Relaxed structures from a DFT study of these cases:
- an O vacancy with added 2 H near the interface of amorphous HfO2 on amorphous InGaZnO4
- an O vacancy near the interface of amorphous HfO2 on amorphous InGaZnO4

They can include metastable forms and reference structures, such as a clean host or a free molecule. Learned potentials proposed many of the starting structures, and made any amorphous part.

A periodic cell (Ga20H2Hf40In20O159Zn20, charge +2), relaxed in r2SCAN:
261
Lattice="11 0 0 0 11 0 0 0 26.3517" pbc="T T T"
O 7.9 1.02 0.015
O 6.105 8.381 0.065
In 1.756 9.317 0.232
O 5.215 0.061 0.446
O 4.42 5.703 0.453
Ga 0.902 4.352 0.716
O 3.473 8.269 0.68
In 9.512 2.187 0.882
O 10.404 5.605 0.9
Zn 5.273 2.005 0.99
O 0.247 7.976 1.112
O 7.646 9.771 1.52
Zn 7.036 7.531 1.586
O 7.219 5.442 1.713
In 4.864 9.574 1.832
O 0.774 10.306 1.831
In 1.913 1.05 1.92
In 9.724 9.594 1.852
O 0.827 2.871 1.993
O 1.883 5.389 1.966
Zn 7.3 0.582 2.072
O 3.707 2.145 2.183
In 3.676 6.605 2.234
O 6.694 2.418 2.31
Ga 9.028 5.521 2.26
O 8.841 7.477 2.293
Ga 0.682 6.775 2.462
O 9.295 0.839 2.61
O 9.264 3.661 2.643
O 5.415 7.757 2.757
O 3.224 10.451 2.829
Zn 2.958 3.768 2.852
Zn 6.226 4.19 2.876
O 2.008 7.831 3.137
O 4.54 4.854 3.424
O 5.874 10.863 3.395
O 10.497 5.939 3.642
Ga 1.621 9.621 3.556
Zn 4.26 0.941 3.711
Zn 8.177 2.462 3.844
In 0.141 3.855 3.788
O 10.39 9.308 3.914
O 1.244 0.643 4.073
O 7.742 5.994 4.529
In 9.189 7.621 4.518
In 10.216 0.395 4.574
O 2.036 4.013 4.566
In 5.881 7.187 4.711
Ga 6.865 10.393 4.843
O 3.765 6.83 4.875
O 6.792 3.289 5.007
O 7.352 8.672 4.977
O 8.188 0.712 5.196
O 10.224 2.64 5.179
O 3.773 1.732 5.388
O 2.108 9.456 5.406
In 3.723 4.806 5.476
Ga 7.323 4.809 5.883
Ga 3.058 8.019 6.037
In 2.046 0.635 6.053
Zn 5.453 2.192 6.065
O 5.996 0.118 6.321
O 5.697 5.613 6.295
O 9.972 7.522 6.476
O 10.987 10.728 6.463
O 4.79 8.503 6.672
Zn 0.461 8.789 6.712
Ga 10.688 3.062 6.915
Ga 7.754 1.031 7.049
O 1.898 7.423 7.311
O 0.132 4.771 7.398
O 8.382 4.893 7.393
Ga 4.864 10.177 7.426
O 3.37 4.429 7.499
O 1.046 1.92 7.557
Ga 9.807 6.09 7.571
Zn 5.656 7.026 7.644
O 9.239 2.179 7.735
O 6.497 2.295 7.702
O 3.129 10.73 7.702
Zn 1.828 5.602 7.971
O 8.434 10.63 8.025
In 10.407 0.372 8.374
O 7.227 7.343 8.665
O 0.612 9.501 8.808
In 7.921 3.443 8.951
Ga 4.461 4.446 9.029
Zn 2.129 2.219 9.077
O 4.607 6.367 9.139
O 5.654 10.403 9.054
In 7.49 9.28 9.24
Ga 2.366 10.016 9.249
O 10.221 6.632 9.335
Zn 5.527 1.358 9.461
O 4.007 2.692 9.541
O 6.19 4.468 9.927
Ga 10.725 8.351 9.934
O 2.272 5.6 9.971
O 3.531 8.873 10.107
O 2.189 0.483 10.286
O 10.164 0.921 10.316
O 7.184 1.95 10.282
Ga 3.359 7.054 10.379
In 6.418 6.579 10.515
O 9.215 9.166 10.535
O 9.017 3.908 10.711
O 1.383 2.769 10.833
Ga 9.635 5.599 10.824
O 6.457 8.782 11.097
O 1.083 7.862 11.151
Ga 4.885 9.835 11.162
O 5.008 0.67 11.346
Ga 1.658 4.469 11.343
In 8.457 0.793 11.373
H 0.866 6.912 11.357
Zn 0.641 0.821 11.546
O 8.239 6.517 11.534
In 3.382 1.913 11.579
Zn 6.673 3.322 11.669
O 4.601 6.709 11.785
O 0.185 5.479 11.886
O 3.311 4.026 12.11
In 8.473 8.448 12.405
O 0.359 10.143 12.623
Ga 4.421 5.243 12.841
O 4.221 9.418 12.865
O 7.713 2.11 12.958
O 8.135 10.534 12.961
In 9.38 3.48 13.129
Ga 0.972 8.5 13.079
O 10.651 1.685 13.234
O 5.962 4.307 13.152
O 2.596 1.097 13.34
O 1.978 6.823 13.448
O 10.323 7.623 13.453
Zn 5.537 8.415 13.709
Zn 10.034 10.761 13.84
O 1.306 3.959 13.87
O 7.258 7.851 13.918
Hf 0.209 5.852 14.069
H 2.199 4.215 14.157
Zn 3.251 10.4 14.15
Hf 7.236 0.924 14.627
Hf 1.254 1.916 14.55
O 4.135 5.497 14.698
O 1.845 8.914 14.783
O 5.518 2.232 15.136
Zn 8.175 6.874 15.193
Hf 5.65 4.23 15.308
Hf 2.994 7.201 15.263
O 8.76 10.824 15.395
O 4.738 8.197 15.492
O 0.453 0.241 15.574
O 7.37 5.078 15.621
O 9.844 5.902 15.572
O 8.284 2.323 15.708
O 5.889 10.781 15.707
O 1.444 5.905 15.822
O 2.697 2.603 15.9
O 10.926 2.704 16.022
O 3.108 10.812 16.052
Hf 9.155 4.145 16.322
Hf 9.786 1.078 16.582
Hf 4.405 1.24 16.57
Hf 1.283 9.723 16.707
O 7.59 7.79 16.844
Hf 5.959 9.098 16.975
O 10.754 8.196 17.147
O 2.452 7.887 17.174
O 5.39 4.313 17.33
Hf 1.663 3.292 17.549
O 10.888 4.471 17.588
Hf 0.768 6.512 17.675
O 10.168 10.571 17.917
O 5.81 1.488 18.015
O 8.309 4.624 18.023
O 5.19 7.491 18.069
Hf 6.689 6.035 18.225
Hf 8.983 8.673 18.221
O 9.289 2.085 18.292
O 3.384 2.236 18.295
O 7.423 9.996 18.28
O 2.038 10.273 18.404
O 4.824 10.053 18.451
O 2.142 5.088 18.596
O 0.889 1.975 18.788
Hf 3.524 8.499 19.051
Hf 5.165 3.206 19.155
O 8.084 7.12 19.245
Hf 9.88 3.881 19.361
O 10.604 6.034 19.402
O 1.619 7.659 19.591
Hf 6.254 0.245 19.686
Hf 9.829 0.603 19.675
Hf 2.541 0.798 19.745
O 5.822 5.227 19.771
O 9.991 8.733 19.995
O 6.796 2.454 20.155
O 4.526 1.246 20.371
Hf 1.453 5.72 20.491
O 8.181 0.02 20.621
O 8.643 4.785 20.593
O 2.97 9.88 20.611
O 0.522 0.143 20.679
O 4.224 7.564 20.686
O 9.677 2.285 20.831
O 4.114 3.815 20.807
O 0.475 4.024 20.776
Hf 9.282 6.71 20.972
Hf 0.758 9.075 21.084
O 2.261 1.971 21.417
O 5.996 9.959 21.411
Hf 7.513 3.509 21.721
Hf 4.694 5.691 21.655
O 0.228 6.992 21.785
O 7.876 7.84 21.838
Hf 0.396 2.267 21.956
O 2.588 5.92 22.081
Hf 4.127 2.314 22.34
O 6.552 5.189 22.313
Hf 4.182 9.199 22.281
Hf 7.9 9.785 22.329
O 10.121 9.532 22.523
O 2.096 8.675 22.6
O 4.03 0.192 22.833
O 6.161 2.381 22.85
O 9.013 5.739 22.902
O 5.118 7.386 23.102
O 4.192 4.267 23.235
O 8.68 2.968 23.283
O 0.624 0.821 23.469
Hf 1.544 6.976 23.535
O 0.419 3.422 23.56
Hf 7.271 6.74 23.578
O 8.544 0.148 23.897
O 7.314 8.789 24.07
O 3.268 2.092 24.288
Hf 9.689 4.441 24.394
Hf 10.386 10.428 24.365
O 6.135 0.294 24.542
O 3.96 9.244 24.512
Hf 7.289 2.008 24.596
O 0.109 6.02 24.649
O 2.972 6.32 24.739
Hf 4.136 0.226 24.869
O 5.912 5.825 24.887
O 0.627 8.622 24.878
Hf 1.221 2.044 25.044
Hf 4.037 4.341 25.208
O 8.487 6.322 25.304
Hf 4.601 7.403 25.349
O 5.593 3.024 25.701
O 8.264 3.585 25.676
Hf 7.271 10.019 25.775
O 10.788 0.793 25.911
O 10.765 3.34 25.941
Hf 10.157 7.285 25.896
O 9.309 9.262 25.88
O 2.291 3.675 26.016
O 2.395 0.389 26.111
Zn 6.918 4.885 26.255

A periodic cell (Ga20H2Hf40In20O159Zn20, charge +2), relaxed in r2SCAN:
261
Lattice="11 0 0 0 11 0 0 0 26.3517" pbc="T T T"
O 7.942 1.013 0.012
O 6.148 8.363 0.052
In 1.785 9.304 0.243
O 5.234 0.056 0.442
O 4.452 5.699 0.446
Ga 0.928 4.341 0.71
O 3.515 8.268 0.671
In 9.551 2.183 0.9
O 10.409 5.577 0.866
Zn 5.3 2 1.003
O 0.279 7.953 1.106
O 7.662 9.776 1.512
Zn 7.058 7.534 1.604
O 7.242 5.442 1.721
In 4.891 9.585 1.847
O 0.799 10.298 1.826
In 1.93 1.051 1.929
O 1.907 5.391 1.95
In 9.746 9.589 1.856
O 0.821 2.863 1.984
Zn 7.335 0.588 2.092
O 3.721 2.155 2.179
Ga 9.058 5.518 2.249
In 3.71 6.607 2.236
O 6.712 2.422 2.33
O 8.871 7.479 2.281
Ga 0.722 6.777 2.475
O 9.33 0.811 2.596
O 9.277 3.655 2.654
O 5.441 7.769 2.765
O 3.244 10.462 2.831
Zn 2.995 3.775 2.873
Zn 6.253 4.202 2.915
O 2.044 7.844 3.126
O 4.557 4.882 3.435
O 5.893 10.877 3.404
O 10.518 5.938 3.627
Ga 1.642 9.629 3.568
Zn 4.28 0.955 3.72
In 0.161 3.852 3.798
Zn 8.187 2.496 3.897
O 10.42 9.305 3.912
O 1.256 0.66 4.069
O 7.746 6.027 4.544
In 9.204 7.63 4.523
In 10.224 0.401 4.573
O 2.054 4.052 4.56
In 5.892 7.246 4.749
O 3.779 6.884 4.892
Ga 6.874 10.431 4.872
O 6.78 3.339 5.026
O 7.38 8.713 4.967
O 8.194 0.758 5.202
O 10.216 2.653 5.183
O 3.779 1.765 5.379
O 2.134 9.489 5.412
In 3.729 4.863 5.498
Ga 7.309 4.861 5.91
In 2.062 0.653 6.06
Zn 5.436 2.231 6.101
Ga 3.081 8.066 6.072
O 6.006 0.153 6.349
O 5.695 5.681 6.317
O 10.996 10.741 6.444
O 9.973 7.537 6.484
O 4.808 8.557 6.705
Zn 0.461 8.806 6.737
Ga 10.659 3.072 6.932
Ga 7.748 1.064 7.078
O 1.894 7.449 7.312
O 0.111 4.789 7.372
O 8.361 4.938 7.425
O 3.356 4.504 7.508
Ga 4.898 10.217 7.5
O 1.031 1.934 7.554
Ga 9.803 6.118 7.597
O 6.485 2.329 7.727
Zn 5.598 7.051 7.714
O 3.16 10.795 7.722
O 9.212 2.213 7.767
Zn 1.792 5.629 7.954
O 8.446 10.629 7.992
In 10.408 0.365 8.355
O 7.204 7.373 8.694
O 0.639 9.525 8.782
In 7.85 3.523 8.973
Zn 2.102 2.24 9.084
O 5.736 10.505 9.104
Ga 4.259 4.597 9.17
O 4.532 6.51 9.238
In 7.569 9.293 9.269
Ga 2.383 10.048 9.265
O 10.291 6.621 9.355
Zn 5.492 1.466 9.489
O 3.952 2.764 9.584
O 2.381 5.506 9.949
O 6.087 4.539 9.984
Ga 10.908 8.311 9.995
O 3.665 8.976 10.022
O 2.188 0.514 10.299
O 10.15 0.892 10.292
O 7.152 2.046 10.332
In 6.33 6.644 10.541
Ga 3.168 7.21 10.497
O 9.324 9.078 10.525
O 8.984 3.952 10.73
O 1.332 2.789 10.825
Ga 9.61 5.66 10.836
O 1.399 7.992 11.06
O 6.48 8.828 11.118
Ga 4.926 9.943 11.118
Ga 1.588 4.502 11.311
O 5 0.782 11.403
In 8.501 0.979 11.412
Zn 0.63 0.804 11.522
In 3.318 1.964 11.607
O 8.173 6.52 11.555
Zn 6.564 3.392 11.678
O 0.104 5.397 11.936
O 4.516 6.804 11.885
O 3.188 4.051 12.199
In 8.464 8.474 12.358
O 0.358 10.142 12.627
O 4.237 9.525 12.831
Ga 4.294 5.293 12.875
Ga 1.03 8.46 12.901
O 8.043 10.596 12.875
O 10.532 1.682 13.104
O 7.628 2.196 13.06
In 9.332 3.579 13.083
O 5.856 4.353 13.163
O 2.453 1.149 13.351
O 2.007 6.79 13.427
O 10.342 7.649 13.356
Zn 5.477 8.344 13.577
Zn 9.994 10.749 13.776
O 7.262 7.993 13.939
O 1.182 3.969 13.972
Hf 0.203 5.916 14.022
Zn 3.137 10.431 14.067
H 2.084 4.197 14.254
Hf 7.072 0.802 14.477
Hf 1.073 1.937 14.54
O 1.82 8.909 14.735
O 4.08 5.466 14.765
O 5.327 2.185 15.092
Zn 8.122 6.866 15.122
Hf 2.982 7.227 15.243
Hf 5.593 4.193 15.272
O 8.664 10.864 15.279
O 4.766 8.16 15.432
O 0.362 0.26 15.608
O 7.316 5.078 15.598
O 9.824 5.949 15.563
O 10.395 2.62 15.708
O 5.829 10.75 15.698
O 1.422 5.963 15.797
O 2.449 2.569 15.972
O 3.06 10.793 16.01
O 7.818 2.19 16.06
Hf 9.144 4.196 16.226
Hf 9.638 0.989 16.598
Hf 4.391 1.147 16.583
Hf 1.284 9.737 16.677
H 7.182 2.074 16.832
O 7.603 7.735 16.834
Hf 5.969 9.03 16.921
O 10.764 8.18 17.136
O 2.462 7.898 17.163
O 5.413 4.264 17.321
O 10.976 4.325 17.486
Hf 0.795 6.511 17.639
Hf 1.816 3.314 17.713
O 5.939 1.496 17.94
O 10.181 10.525 17.917
O 8.354 4.579 17.981
O 5.206 7.471 18.044
Hf 6.715 5.995 18.17
Hf 9.001 8.624 18.216
O 7.448 9.967 18.222
O 9.293 2.003 18.332
O 3.481 2.179 18.303
O 4.835 10.067 18.369
O 2.063 10.263 18.384
O 2.225 5.154 18.603
O 0.935 1.954 18.821
Hf 3.541 8.488 19.029
Hf 5.255 3.18 19.163
O 8.097 7.07 19.229
Hf 9.93 3.815 19.301
O 10.63 5.98 19.326
O 1.632 7.67 19.588
Hf 6.315 0.203 19.665
Hf 9.895 0.554 19.695
O 5.865 5.199 19.736
Hf 2.598 0.74 19.76
O 10.006 8.69 19.987
O 6.871 2.423 20.155
O 4.606 1.207 20.343
O 8.698 4.723 20.541
Hf 1.474 5.735 20.485
O 3.047 9.856 20.59
O 8.226 10.975 20.599
O 0.597 0.092 20.679
O 0.542 4 20.706
O 4.245 7.527 20.654
O 9.742 2.249 20.838
O 4.172 3.776 20.791
Hf 9.3 6.648 20.938
Hf 0.77 9.038 21.086
O 2.326 1.94 21.408
O 6.044 9.915 21.37
Hf 4.727 5.664 21.634
Hf 7.59 3.486 21.733
O 0.24 6.954 21.765
O 7.934 7.8 21.831
Hf 0.462 2.272 21.948
O 2.615 5.889 22.072
Hf 4.187 2.289 22.34
O 6.588 5.16 22.282
Hf 4.231 9.168 22.267
Hf 7.95 9.746 22.326
O 10.155 9.511 22.51
O 2.133 8.642 22.573
O 4.088 0.164 22.818
O 6.214 2.366 22.842
O 9.03 5.661 22.863
O 5.157 7.351 23.071
O 4.23 4.244 23.224
O 8.729 2.928 23.306
O 0.653 0.815 23.453
O 0.471 3.425 23.542
Hf 1.583 6.952 23.534
Hf 7.301 6.707 23.56
O 8.575 0.106 23.894
O 7.332 8.763 24.051
O 3.31 2.066 24.274
Hf 9.719 4.428 24.404
Hf 10.423 10.416 24.366
O 6.168 0.286 24.546
O 4.004 9.217 24.488
Hf 7.319 2.002 24.614
O 0.138 6.011 24.632
O 3.011 6.306 24.727
Hf 4.168 0.199 24.865
O 5.944 5.804 24.877
O 0.665 8.608 24.872
Hf 1.259 2.023 25.037
Hf 4.069 4.331 25.201
O 8.528 6.307 25.262
Hf 4.644 7.391 25.354
O 5.623 3.015 25.704
O 8.288 3.587 25.685
Hf 7.307 10.006 25.77
O 10.825 0.77 25.898
O 10.799 3.312 25.925
Hf 10.188 7.273 25.89
O 9.339 9.244 25.872
O 2.321 3.663 26.005
O 2.425 0.373 26.098
Zn 6.933 4.873 26.27

A periodic cell (Ga20H2Hf40In20O159Zn20, charge +3, net moment 1 μB), relaxed in r2SCAN:
261
Lattice="11 0 0 0 11 0 0 0 26.3517" pbc="T T T"
O 7.961 1.022 0.022
O 6.152 8.376 0.077
In 1.792 9.311 0.268
O 4.471 5.683 0.439
O 5.252 0.057 0.457
Ga 0.927 4.336 0.723
O 3.524 8.266 0.667
O 10.406 5.569 0.834
In 9.561 2.176 0.922
Zn 5.306 2 1.002
O 0.288 7.943 1.132
O 7.697 9.79 1.523
Zn 7.051 7.514 1.606
O 7.248 5.445 1.701
In 1.944 1.055 1.94
In 4.907 9.581 1.858
In 9.761 9.553 1.883
O 0.804 10.297 1.859
O 0.822 2.855 1.994
O 1.906 5.39 1.973
Zn 7.333 0.581 2.135
O 3.73 2.171 2.189
Ga 9.07 5.523 2.229
In 3.718 6.598 2.198
O 8.858 7.471 2.304
O 6.696 2.416 2.35
Ga 0.75 6.798 2.522
O 9.292 3.676 2.635
O 9.292 0.877 2.689
O 5.427 7.755 2.777
O 3.269 10.48 2.837
Zn 3.024 3.791 2.901
Zn 6.261 4.202 2.888
O 2.088 7.852 3.158
O 4.592 4.91 3.472
O 5.926 10.851 3.463
O 10.528 5.946 3.635
Ga 1.695 9.64 3.599
Zn 4.333 0.976 3.709
In 0.169 3.856 3.801
Zn 8.249 2.486 3.89
O 10.401 9.285 3.942
O 1.26 0.631 4.093
O 7.732 5.972 4.534
In 9.172 7.609 4.539
In 10.228 0.373 4.613
O 2.067 4.019 4.585
In 5.862 7.145 4.734
Ga 6.876 10.372 4.947
O 3.765 6.837 5.021
O 7.323 8.633 5.047
O 6.866 3.241 5.085
O 10.203 2.654 5.179
O 8.238 0.622 5.361
O 3.828 1.765 5.385
O 2.188 9.505 5.458
In 3.734 4.794 5.558
Ga 7.337 4.808 5.91
In 2.104 0.664 6.051
Zn 5.497 2.183 6.111
Ga 3.079 8.056 6.161
O 5.704 5.589 6.359
O 6.044 0.095 6.458
O 9.91 7.588 6.524
O 10.986 10.697 6.498
Zn 0.448 8.802 6.754
Ga 10.668 3.12 6.917
O 4.772 8.539 6.855
Ga 7.766 1.033 7.181
O 0.109 4.856 7.311
O 8.372 4.935 7.436
O 1.836 7.477 7.378
O 1.077 1.959 7.484
O 3.333 4.419 7.604
Ga 9.788 6.146 7.61
Ga 4.867 10.216 7.58
Zn 5.628 6.984 7.728
O 9.234 2.24 7.78
O 6.443 2.28 7.816
O 3.183 10.944 7.825
Zn 1.788 5.628 7.953
In 10.526 0.483 8.362
O 8.435 10.822 8.468
O 7.212 7.205 8.804
Zn 2.28 2.343 8.957
In 7.795 3.542 8.967
O 0.678 9.678 8.95
Ga 4.281 4.639 9.231
In 7.489 9.138 9.242
O 5.714 10.457 9.199
O 4.515 6.541 9.26
O 10.237 6.749 9.389
Ga 2.41 10.253 9.389
Zn 5.519 1.469 9.558
O 3.933 2.878 9.853
O 0.788 3.299 9.928
O 2.356 5.541 9.976
H 0.069 2.647 10.128
O 6.098 4.516 10.051
Ga 10.906 8.423 10.067
O 3.578 9.039 10.114
O 10.343 1.159 10.329
O 2.244 0.797 10.395
O 7.25 2.014 10.37
Ga 3.14 7.226 10.52
O 9.011 4.073 10.613
O 9.261 9.184 10.594
In 6.223 6.588 10.698
Ga 9.473 5.828 10.814
In 8.498 0.475 10.895
Ga 1.299 4.581 11.106
O 1.355 7.898 11.121
Ga 4.938 9.944 11.139
O 6.445 8.77 11.187
O 5.068 0.778 11.456
Zn 0.763 0.646 11.625
Zn 6.384 3.197 11.723
O 8.091 6.544 11.739
In 3.556 2.112 11.917
O 4.339 6.526 11.877
O 10.852 5.293 12.001
In 9.428 3.271 12.52
O 2.283 3.876 12.52
In 8.444 8.536 12.469
O 0.278 10.039 12.53
O 4.17 9.498 12.816
O 8.134 10.745 12.808
O 4.925 3.679 12.925
Ga 3.68 5.144 12.942
Ga 1.067 8.435 12.91
O 10.655 1.683 13.033
O 7.601 2.476 13.124
O 2.369 1.135 13.353
O 2.083 6.556 13.409
O 10.395 7.633 13.38
Zn 5.484 8.561 13.704
Zn 10.059 10.775 13.777
Hf 0.207 5.923 14.031
Zn 3.121 10.482 14.037
O 7.244 8.149 14.065
O 10.491 4.014 14.271
Hf 7.276 0.956 14.507
Hf 1.063 2.19 14.515
O 1.89 8.819 14.621
O 4.178 5.484 14.745
O 7.389 4.781 15.115
Zn 7.727 6.679 15.065
O 5.487 2.063 15.225
Hf 3.019 7.153 15.247
Hf 5.552 4.061 15.271
O 8.763 10.778 15.265
O 0.437 0.247 15.438
O 9.638 6.137 15.496
O 4.753 8.145 15.476
O 8.324 2.24 15.732
O 2.452 3.023 15.676
O 6.011 10.66 15.663
O 1.343 6.008 15.795
O 3.066 10.813 15.966
Hf 9.244 4.054 16.136
H 9.899 6.909 16.069
O 10.941 2.516 16.234
Hf 9.74 0.941 16.586
Hf 1.387 9.779 16.58
Hf 4.646 0.88 16.704
O 7.593 7.597 16.858
Hf 6.036 8.965 16.911
O 2.471 7.926 17.121
O 10.652 8.043 17.074
O 5.511 4.311 17.256
Hf 1.687 3.281 17.518
O 10.918 4.521 17.462
Hf 0.864 6.531 17.737
O 8.337 4.656 17.792
O 10.156 10.488 17.928
O 6.005 1.472 18.054
O 3.451 2.144 18.118
O 5.215 7.49 18.094
O 4.792 10.133 18.176
O 9.302 2.032 18.304
Hf 6.739 5.997 18.26
Hf 9.002 8.598 18.264
O 7.417 9.888 18.286
O 2.02 10.281 18.338
O 2.182 5.042 18.578
O 0.931 1.987 18.851
Hf 3.55 8.513 19.023
Hf 5.213 3.162 19.15
Hf 9.915 3.858 19.271
O 8.091 7.083 19.3
O 10.65 5.994 19.383
O 1.682 7.611 19.546
Hf 6.369 0.25 19.714
Hf 9.911 0.615 19.677
Hf 2.57 0.795 19.709
O 5.809 5.172 19.754
O 10.044 8.646 19.991
O 6.834 2.441 20.206
O 4.575 1.239 20.298
O 8.616 4.734 20.432
Hf 1.504 5.675 20.505
O 3.073 9.888 20.538
O 8.266 10.989 20.609
O 0.59 0.097 20.668
O 4.256 7.559 20.655
O 9.715 2.286 20.836
O 4.119 3.773 20.774
O 0.479 4.018 20.75
Hf 9.332 6.615 20.966
Hf 0.754 9.053 21.107
O 2.31 1.937 21.412
O 6.068 9.933 21.38
Hf 4.731 5.664 21.636
Hf 7.63 3.497 21.759
O 0.278 6.945 21.776
O 8.001 7.802 21.869
Hf 0.448 2.27 21.961
O 2.638 5.899 22.081
Hf 4.185 2.295 22.333
O 6.591 5.167 22.276
Hf 4.239 9.177 22.253
Hf 7.965 9.749 22.349
O 10.194 9.508 22.516
O 2.153 8.66 22.554
O 4.104 0.177 22.811
O 9.029 5.558 22.809
O 6.226 2.388 22.852
O 5.168 7.356 23.061
O 4.239 4.244 23.215
O 8.76 2.89 23.329
O 0.656 0.812 23.464
Hf 1.604 6.97 23.537
O 0.496 3.418 23.556
Hf 7.311 6.701 23.555
O 8.592 0.079 23.91
O 7.313 8.765 24.058
O 3.323 2.073 24.28
Hf 9.735 4.419 24.42
Hf 10.443 10.41 24.389
O 4.022 9.222 24.475
O 6.182 0.295 24.559
Hf 7.326 2.014 24.627
O 0.156 6.011 24.609
O 3.032 6.308 24.731
Hf 4.183 0.201 24.863
O 5.96 5.821 24.874
O 0.694 8.605 24.885
Hf 1.27 2.018 25.045
Hf 4.057 4.332 25.193
O 8.569 6.319 25.203
Hf 4.664 7.404 25.339
O 5.629 3.033 25.713
O 8.287 3.606 25.684
Hf 7.327 10.012 25.782
O 10.847 0.751 25.919
O 10.803 3.292 25.934
Hf 10.217 7.266 25.884
O 9.352 9.226 25.875
O 2.319 3.668 26.012
O 2.446 0.371 26.109
Zn 6.891 4.841 26.272
